Relaxed structures from a DFT study of Al(N(CH3)2)2(CH3) adsorbed on Al-terminated Al3Ta(110)

They can include metastable forms and reference structures, such as a clean host or a free molecule. Learned potentials proposed many of the starting structures, and made any amorphous part.

A slab (Al67C5H15N2Ta18), relaxed in rev-vdW-DF2 with the first 48 atoms held:
107
Lattice="10.8783 0 0 -2.7196 12.8247 0 0 0 25" pbc="T T F"
Al 1.36 2.138 6
Al 4.079 2.138 6
Al 6.799 2.138 6
Al 9.518 2.138 6
Al -1.36 6.412 6
Al 1.36 6.412 6
Al 4.079 6.412 6
Al 6.799 6.412 6
Al -1.36 10.687 6
Al 1.36 10.687 6
Al 4.079 10.687 6
Al 6.799 10.687 6
Al 0 0 7.36
Ta 2.72 0 7.36
Al 5.439 0 7.36
Ta 8.159 0 7.36
Ta 0 4.275 7.36
Al 2.72 4.275 7.36
Ta 5.439 4.275 7.36
Al 8.159 4.275 7.36
Al 0 8.55 7.36
Ta 2.72 8.55 7.36
Al 5.439 8.55 7.36
Ta 8.159 8.55 7.36
Al 1.36 2.138 8.72
Al 4.079 2.138 8.72
Al 6.799 2.138 8.72
Al 9.518 2.138 8.72
Al -1.36 6.412 8.72
Al 1.36 6.412 8.72
Al 4.079 6.412 8.72
Al 6.799 6.412 8.72
Al -1.36 10.687 8.72
Al 1.36 10.687 8.72
Al 4.079 10.687 8.72
Al 6.799 10.687 8.72
Ta 0 0 10.079
Al 2.72 0 10.079
Ta 5.439 0 10.079
Al 8.159 0 10.079
Al 0 4.275 10.079
Ta 2.72 4.275 10.079
Al 5.439 4.275 10.079
Ta 8.159 4.275 10.079
Ta 0 8.55 10.079
Al 2.72 8.55 10.079
Ta 5.439 8.55 10.079
Al 8.159 8.55 10.079
Al 1.363 2.141 11.413
Al 4.082 2.142 11.42
Al 6.8 2.133 11.418
Al 9.521 2.134 11.413
Al 1.362 6.415 11.374
Al 6.793 6.407 11.39
Al 9.516 6.407 11.41
Al -1.362 10.691 11.412
Al 1.361 10.684 11.376
Al 6.794 10.692 11.388
Al 4.079 6.416 11.454
Al 4.079 10.683 11.454
Ta 2.725 0.003 12.788
Ta 0.004 4.273 12.784
Ta 5.448 4.285 12.794
Ta 2.697 8.549 12.83
Ta 8.149 8.549 12.774
Ta 5.449 12.812 12.792
Al 0.012 0.017 12.992
Al 2.731 4.299 13.029
Al 8.168 4.255 12.994
Al 5.428 8.549 13.008
Al -0.035 8.551 12.958
Al 2.731 12.802 13.035
Al 1.311 6.425 13.955
Al 6.83 6.392 13.99
Al 9.509 6.411 14.046
Al -1.368 10.689 14.048
Al 1.317 10.674 13.96
Al 6.831 10.709 13.986
Al 1.366 2.144 14.053
Al 4.088 2.143 14.059
Al 6.799 2.136 14.058
Al 9.516 2.126 14.052
Al 4.111 6.405 14.211
Al 4.114 10.691 14.21
Al 2.891 8.548 15.726
N 3.914 6.838 16.163
N 3.946 10.235 16.16
H 2.057 5.785 16.357
H 5.923 7.506 16.406
H 5.937 9.504 16.354
H 2.125 11.339 16.392
H 3.498 4.856 16.833
C 3.039 5.861 16.852
C 5.183 6.874 16.916
H 0.699 7.696 16.884
H 0.73 9.457 16.898
C 5.229 10.155 16.884
C 3.11 11.227 16.875
H 3.599 12.217 16.865
H 5.61 5.858 16.998
C 1.366 8.564 17.014
H 5.69 11.158 16.963
H 2.864 6.156 17.901
H 5.03 7.265 17.938
H 5.088 9.763 17.907
H 2.94 10.922 17.922
H 1.709 8.55 18.064

A slab (Al67C5H15N2Ta18), relaxed in rev-vdW-DF2 with the first 48 atoms held:
107
Lattice="10.8783 0 0 -2.7196 12.8247 0 0 0 25" pbc="T T F"
Al 1.36 2.138 6
Al 4.079 2.138 6
Al 6.799 2.138 6
Al 9.518 2.138 6
Al -1.36 6.412 6
Al 1.36 6.412 6
Al 4.079 6.412 6
Al 6.799 6.412 6
Al -1.36 10.687 6
Al 1.36 10.687 6
Al 4.079 10.687 6
Al 6.799 10.687 6
Al 0 0 7.36
Ta 2.72 0 7.36
Al 5.439 0 7.36
Ta 8.159 0 7.36
Ta 0 4.275 7.36
Al 2.72 4.275 7.36
Ta 5.439 4.275 7.36
Al 8.159 4.275 7.36
Al 0 8.55 7.36
Ta 2.72 8.55 7.36
Al 5.439 8.55 7.36
Ta 8.159 8.55 7.36
Al 1.36 2.138 8.72
Al 4.079 2.138 8.72
Al 6.799 2.138 8.72
Al 9.518 2.138 8.72
Al -1.36 6.412 8.72
Al 1.36 6.412 8.72
Al 4.079 6.412 8.72
Al 6.799 6.412 8.72
Al -1.36 10.687 8.72
Al 1.36 10.687 8.72
Al 4.079 10.687 8.72
Al 6.799 10.687 8.72
Ta 0 0 10.079
Al 2.72 0 10.079
Ta 5.439 0 10.079
Al 8.159 0 10.079
Al 0 4.275 10.079
Ta 2.72 4.275 10.079
Al 5.439 4.275 10.079
Ta 8.159 4.275 10.079
Ta 0 8.55 10.079
Al 2.72 8.55 10.079
Ta 5.439 8.55 10.079
Al 8.159 8.55 10.079
Al 1.363 2.142 11.415
Al 4.076 2.143 11.418
Al 6.799 2.131 11.412
Al 9.518 2.13 11.411
Al -1.357 6.407 11.373
Al 1.364 6.421 11.44
Al 4.076 6.421 11.44
Al 6.796 6.407 11.375
Al -1.357 10.693 11.413
Al 1.36 10.682 11.409
Al 4.079 10.681 11.409
Al 6.798 10.693 11.411
Ta 2.72 0.006 12.792
Ta 8.158 -0.001 12.788
Ta -0.009 4.282 12.781
Ta 5.448 4.285 12.781
Ta 8.16 8.551 12.762
Ta 2.719 8.531 12.875
Al 0 0.004 13.005
Al 5.439 0.008 13.019
Al 8.158 4.232 12.967
Al -0.011 8.536 12.968
Al 5.45 8.536 12.966
Al 2.721 4.348 13.068
Al 1.362 2.152 14.049
Al 6.851 6.385 13.962
Al 9.467 6.383 13.96
Al -1.366 10.687 14.048
Al 1.346 10.691 14.032
Al 4.094 10.69 14.031
Al 6.805 10.687 14.046
Al 6.794 2.144 14.055
Al 9.521 2.142 14.052
Al 4.079 2.153 14.052
Al 1.249 6.412 14.17
Al 4.191 6.417 14.173
Al 2.716 8.031 15.864
H -0.005 8.614 15.985
H 5.423 8.646 15.975
N 1.159 6.826 16.136
N 4.284 6.843 16.138
H -0.928 7.166 16.473
H 6.368 7.214 16.463
H 1.78 4.829 16.553
H 3.695 4.839 16.572
C 0.045 7.688 16.581
C 5.389 7.722 16.574
H 0.106 5.194 16.98
H 5.364 5.234 16.992
C 1.131 5.608 16.97
C 4.333 5.632 16.98
H 1.817 10.081 17.195
H 3.584 10.095 17.195
C 2.705 9.432 17.268
H 0.166 7.961 17.644
H 5.269 7.997 17.637
H 1.432 5.818 18.011
H 4.03 5.845 18.021
H 2.709 8.999 18.285

A slab (Al67C5H15N2Ta18), relaxed in rev-vdW-DF2 with the first 48 atoms held:
107
Lattice="10.8783 0 0 -2.7196 12.8247 0 0 0 25" pbc="T T F"
Al 1.36 2.138 6
Al 4.079 2.138 6
Al 6.799 2.138 6
Al 9.518 2.138 6
Al -1.36 6.412 6
Al 1.36 6.412 6
Al 4.079 6.412 6
Al 6.799 6.412 6
Al -1.36 10.687 6
Al 1.36 10.687 6
Al 4.079 10.687 6
Al 6.799 10.687 6
Al 0 0 7.36
Ta 2.72 0 7.36
Al 5.439 0 7.36
Ta 8.159 0 7.36
Ta 0 4.275 7.36
Al 2.72 4.275 7.36
Ta 5.439 4.275 7.36
Al 8.159 4.275 7.36
Al 0 8.55 7.36
Ta 2.72 8.55 7.36
Al 5.439 8.55 7.36
Ta 8.159 8.55 7.36
Al 1.36 2.138 8.72
Al 4.079 2.138 8.72
Al 6.799 2.138 8.72
Al 9.518 2.138 8.72
Al -1.36 6.412 8.72
Al 1.36 6.412 8.72
Al 4.079 6.412 8.72
Al 6.799 6.412 8.72
Al -1.36 10.687 8.72
Al 1.36 10.687 8.72
Al 4.079 10.687 8.72
Al 6.799 10.687 8.72
Ta 0 0 10.079
Al 2.72 0 10.079
Ta 5.439 0 10.079
Al 8.159 0 10.079
Al 0 4.275 10.079
Ta 2.72 4.275 10.079
Al 5.439 4.275 10.079
Ta 8.159 4.275 10.079
Ta 0 8.55 10.079
Al 2.72 8.55 10.079
Ta 5.439 8.55 10.079
Al 8.159 8.55 10.079
Al 1.359 2.141 11.361
Al 4.079 2.136 11.41
Al 6.802 2.127 11.402
Al -1.359 6.405 11.37
Al 4.077 6.423 11.4
Al 6.798 6.413 11.392
Al -1.358 10.686 11.418
Al 1.361 10.677 11.417
Al 4.079 10.688 11.42
Al 6.797 10.697 11.416
Al 9.518 2.136 11.462
Al 1.357 6.415 11.462
Ta 8.157 0.009 12.805
Ta -0.014 4.278 12.801
Ta 5.442 4.274 12.773
Ta 2.723 8.537 12.81
Ta 8.155 8.549 12.783
Ta 0.001 12.823 12.783
Al 2.729 4.314 12.949
Al -0.005 0.025 13.044
Al 8.148 4.236 12.982
Al 5.438 8.569 12.991
Al 2.716 12.813 12.997
Al 0.017 8.516 13.07
Al 1.409 2.159 13.928
Al 4.093 2.14 14.038
Al 6.791 2.118 14.022
Al 4.096 6.426 14.019
Al 6.766 6.416 14.001
Al 9.451 6.444 13.957
Al -1.358 10.685 14.05
Al 1.358 10.681 14.06
Al 4.08 10.687 14.057
Al 6.801 10.691 14.058
Al 9.537 2.155 14.247
Al 1.384 6.316 14.248
Al -0.457 4.557 15.602
H 2.525 3.979 15.947
N 9.883 2.703 16.211
N 1.177 5.611 16.17
H 1.032 2.017 16.336
H 7.992 5.286 16.445
H 8.974 6.751 16.523
H 7.829 3.119 16.594
C 2.32 4.808 16.643
C 9.017 5.654 16.602
H 3.238 5.422 16.715
H 0.194 7.406 16.77
H 10.697 0.85 16.916
C 0.071 1.925 16.875
C 8.673 2.588 17.055
C 0.988 6.732 17.119
H 8.389 1.526 17.166
H 1.921 7.318 17.192
H 2.117 4.389 17.646
H 9.278 5.45 17.662
H 0.237 2.285 17.907
H 8.843 3.009 18.062
H 0.727 6.369 18.129
